Relaxed surfaces of DyNi4In6 (I-42m)

Miller indices refer to the conventional cell with roughly a = 6.7 Å, c = 9.6 Å. A slab's termination, or an adsorbate's site, needn't be the most stable one. Unless it was free, the lattice is the bulk crystal's, which may come from another functional.

A (110) slab with H added as an adsorbate (Dy2HIn12Ni8), relaxed in r2SCAN with the first 11 atoms held:
23
Lattice="6.6737 0 0 -0.0988 6.673 0 0 0 23.1555" pbc="T T F"
In 4.763 1.882 6.679
Ni 3.002 3.618 6.867
In 1.502 1.699 7.103
In 4.899 5.146 7.103
In 1.333 5.262 7.864
Ni 6.24 0.427 8.047
In 4.067 0.216 9.552
Ni 1.552 0.65 9.552
In 6.419 2.604 9.552
Dy 3.287 3.336 9.552
Ni 5.948 5.112 9.552
Ni 6.242 0.425 11.17
In 1.352 5.244 11.273
In 1.684 1.744 11.842
In 4.856 4.963 11.842
In 4.718 1.927 12.645
Ni 2.763 3.853 12.9
Dy -0.02 6.596 13.962
Ni 2.563 1.752 14.216
Ni 4.861 4.085 14.216
H 3.305 3.319 14.379
In 0.564 3.357 14.36
In 3.227 6.059 14.36

A (110) slab with H added as an adsorbate (Dy2HIn12Ni8), relaxed in r2SCAN with the first 11 atoms held:
23
Lattice="6.6737 0 0 -0.0988 6.673 0 0 0 23.1555" pbc="T T F"
In 4.763 1.882 6.679
Ni 3.002 3.618 6.867
In 1.502 1.699 7.103
In 4.899 5.146 7.103
In 1.333 5.262 7.864
Ni 6.24 0.427 8.047
In 4.067 0.216 9.552
Ni 1.552 0.65 9.552
In 6.419 2.604 9.552
Dy 3.287 3.336 9.552
Ni 5.948 5.112 9.552
Ni 6.227 0.445 11.177
In 1.347 5.224 11.276
In 1.714 1.701 11.827
In 4.834 4.979 11.832
In 4.735 1.976 12.794
Ni 2.837 3.767 12.853
Dy -0.047 6.558 13.98
Ni 2.517 1.57 14.196
In 0.704 3.33 14.32
Ni 5.018 4.247 14.266
In 3.06 5.844 14.435
H 5.405 5.219 15.381

A (110) slab with OH added as an adsorbate (Dy2HIn12Ni8O), relaxed in r2SCAN with the first 11 atoms held:
24
Lattice="6.6737 0 0 -0.0988 6.673 0 0 0 23.1555" pbc="T T F"
In 4.763 1.882 6.679
Ni 3.002 3.618 6.867
In 1.502 1.699 7.103
In 4.899 5.146 7.103
In 1.333 5.262 7.864
Ni 6.24 0.427 8.047
In 4.067 0.216 9.552
Ni 1.552 0.65 9.552
In 6.419 2.604 9.552
Dy 3.287 3.336 9.552
Ni 5.948 5.112 9.552
Ni 6.206 0.449 11.147
In 1.37 5.266 11.277
In 4.935 4.925 11.817
In 1.643 1.729 11.865
In 4.677 1.903 12.756
Ni 2.874 3.759 12.808
Dy -0.045 6.662 14.126
Ni 5.04 4.104 14.188
In 3.283 5.925 14.206
Ni 2.436 1.641 14.292
In 0.8 3.625 14.323
O 1.148 0.981 15.699
H 1.544 0.84 16.56

A (110) slab with OH added as an adsorbate (Dy2HIn12Ni8O), relaxed in r2SCAN with the first 11 atoms held:
24
Lattice="6.6737 0 0 -0.0988 6.673 0 0 0 23.1555" pbc="T T F"
In 4.763 1.882 6.679
Ni 3.002 3.618 6.867
In 1.502 1.699 7.103
In 4.899 5.146 7.103
In 1.333 5.262 7.864
Ni 6.24 0.427 8.047
In 4.067 0.216 9.552
Ni 1.552 0.65 9.552
In 6.419 2.604 9.552
Dy 3.287 3.336 9.552
Ni 5.948 5.112 9.552
Ni 6.218 0.45 11.024
In 1.346 5.249 11.271
In 1.601 1.672 11.892
In 4.928 5.047 11.892
In 4.763 1.883 12.58
Ni 2.874 3.744 12.732
Ni 2.664 1.709 14.148
Ni 4.906 3.985 14.149
In 0.75 3.538 14.273
In 3.05 5.872 14.272
Dy 6.604 0.071 14.524
O 6.331 0.346 16.472
H 6.103 0.57 17.372
